Relaxed structures: FrPbCO3F

One point defect at a time was put into FrPbCO3F: Fr vacancy; F interstitial. The perfect cell has 28 atoms. Its lattice was held, and the atoms relaxed.

FrPbCO3F (P-6m2), relaxed in r2SCAN:
{"group": "P-6m2", "cell": {"a": 5.445, "c": 5.057}, "sites": [["C", "1b", 0, 0, 0.5], ["F", "1c", "1/3", "2/3", 0], ["Fr", "1e", "2/3", "1/3", 0], ["O", "3k", 0.2732, 0.1366, 0.5], ["Pb", "1d", "1/3", "2/3", 0.5]]}

A neutral Fr vacancy in FrPbCO3F (P-6m2), 28-atom cell, spin-polarized, relaxed in r2SCAN:
{"group": "Fmm2", "cell": {"a": 10.114, "b": 10.89, "c": 18.863}, "sites": [["C", "8b", 0.25, 0.25, 0.0839], ["C", "8d", 0.2474, 0, 0.8355], ["F", "4a", 0, 0, 0.1596], ["F", "4a", 0, 0, 0.6645], ["F", "8c", 0, 0.2383, 0.9168], ["Fr", "4a", 0, 0, 0.9987], ["Fr", "8c", 0, 0.2433, 0.2515], ["O", "8b", 0.25, 0.25, 0.1518], ["O", "8d", 0.2491, 0, 0.9034], ["O", "16e", 0.2468, 0.1016, 0.8012], ["O", "16e", 0.2489, 0.1477, 0.5493], ["Pb", "8b", 0.25, 0.25, 0.424], ["Pb", "8d", 0.2403, 0, 0.6541]]}

A neutral Fr vacancy in FrPbCO3F (P-6m2), 28-atom cell, spin-polarized, relaxed in PBEsol (doubtful):
{"group": "Fmm2", "cell": {"a": 10.019, "b": 10.832, "c": 18.762}, "sites": [["C", "8b", 0.25, 0.25, 0.0839], ["C", "8d", 0.2478, 0, 0.8335], ["F", "4a", 0, 0, 0.1632], ["F", "4a", 0, 0, 0.6696], ["F", "8c", 0, 0.2394, 0.9155], ["Fr", "4a", 0, 0, 0.9993], ["Fr", "8c", 0, 0.2456, 0.2517], ["O", "8b", 0.25, 0.25, 0.1527], ["O", "8d", 0.2464, 0, 0.9022], ["O", "16e", 0.2483, 0.1031, 0.799], ["O", "16e", 0.2484, 0.1468, 0.0494], ["Pb", "8b", 0.25, 0.25, 0.4212], ["Pb", "8d", 0.243, 0, 0.6597]]}

A neutral Fr vacancy in FrPbCO3F (P-6m2), 28-atom cell, spin-polarized, relaxed in r2SCAN+rVV10 (doubtful):
{"group": "Fmm2", "cell": {"a": 10.04, "b": 10.817, "c": 18.735}, "sites": [["C", "8b", 0.25, 0.25, 0.084], ["C", "8d", 0.247, 0, 0.8348], ["F", "4a", 0, 0, 0.162], ["F", "4a", 0, 0, 0.6677], ["F", "8c", 0, 0.24, 0.9146], ["Fr", "4a", 0, 0, 0.9992], ["Fr", "8c", 0, 0.2432, 0.2511], ["O", "8b", 0.25, 0.25, 0.1528], ["O", "8d", 0.2489, 0, 0.9035], ["O", "16e", 0.246, 0.1033, 0.8005], ["O", "16e", 0.2483, 0.1468, 0.5497], ["Pb", "8b", 0.25, 0.25, 0.4188], ["Pb", "8d", 0.2411, 0, 0.659]]}

A neutral F interstitial in FrPbCO3F (P-6m2), 28-atom cell, relaxed in r2SCAN:
29
Lattice="-2.7226 4.7157 5.0569 2.7226 -4.7157 5.0569 8.1678 4.7157 5.0569" pbc="T T T"
O 1.51 1.152 2.705
C 2.695 1.661 2.703
F 2.577 -1.69 5.057
F -0.001 2.883 5.057
F 5.339 3.227 5.057
Fr -2.467 4.711 5.057
O 3.726 0.904 7.376
O 1.51 1.152 7.409
C 2.695 1.661 7.41
O 2.833 2.944 7.39
O 8.096 2.748 7.506
Pb 5.295 3.154 7.475
O 4.502 5.415 7.544
O 6.715 5.688 7.534
Pb 2.731 -1.722 7.594
O 7.225 0.699 7.627
C 8.253 1.482 7.589
Pb 0.009 2.993 7.577
C 5.531 6.198 7.582
O 5.555 -1.772 7.781
O 1.003 5.62 7.795
Fr 5.135 0.26 10.114
F 2.636 1.625 10.114
F 5.44 3.284 10.114
Fr 2.689 4.501 10.114
Fr 8.131 4.52 10.114
O 8.096 2.748 12.722
O 6.715 5.688 12.694
Pb 5.295 3.154 12.753

A neutral F interstitial in FrPbCO3F (P-6m2), 28-atom cell, relaxed in PBEsol:
29
Lattice="-2.7081 4.6906 5.0096 2.7081 -4.6906 5.0096 8.1243 4.6906 5.0096" pbc="T T T"
O 1.502 1.108 2.68
C 2.685 1.631 2.679
F 2.558 -1.662 5.01
F -0.012 2.89 5.01
F 5.352 3.21 5.01
O 3.727 0.882 7.306
O 1.502 1.108 7.339
C 2.685 1.631 7.34
O 2.809 2.92 7.314
O 8.062 2.763 7.443
Pb 5.288 3.148 7.408
Pb 2.718 -1.703 7.52
O 7.146 0.723 7.545
C 8.193 1.487 7.518
Pb 0.01 2.987 7.509
O 4.438 5.413 7.484
O 6.662 5.642 7.462
C 5.485 6.178 7.511
O 5.517 -1.771 7.715
O 1.019 5.573 7.723
Fr 0.258 0.014 10.019
Fr 5.098 0.257 10.019
F 2.627 1.605 10.019
F 5.431 3.252 10.019
Fr 2.684 4.441 10.019
Fr 8.084 4.519 10.019
O 8.062 2.763 12.596
Pb 5.288 3.148 12.63
O 6.662 5.642 12.576

A neutral F interstitial in FrPbCO3F (P-6m2), 28-atom cell, relaxed in r2SCAN+rVV10:
29
Lattice="-2.7041 4.6837 5.0199 2.7041 -4.6837 5.0199 8.1124 4.6837 5.0199" pbc="T T T"
O 1.495 1.111 2.679
C 2.674 1.633 2.678
F 2.57 -1.658 5.02
F 0.012 2.875 5.02
F 5.32 3.208 5.02
Fr -2.46 4.683 5.02
O 3.715 0.888 7.327
O 2.796 2.918 7.339
O 1.495 1.111 7.361
C 2.674 1.633 7.362
Pb 5.279 3.132 7.43
Pb 2.723 -1.691 7.536
C 8.183 1.478 7.533
O 8.043 2.747 7.452
Pb 0.018 2.993 7.524
O 4.439 5.392 7.494
O 6.655 5.636 7.475
C 5.479 6.161 7.527
O 7.144 0.708 7.566
O 5.501 -1.766 7.721
O 1.01 5.572 7.733
Fr 5.12 0.249 10.04
F 2.623 1.61 10.04
F 5.414 3.26 10.04
Fr 2.683 4.475 10.04
Fr 8.077 4.505 10.04
O 8.043 2.747 12.628
Pb 5.279 3.132 12.65
O 6.655 5.636 12.604
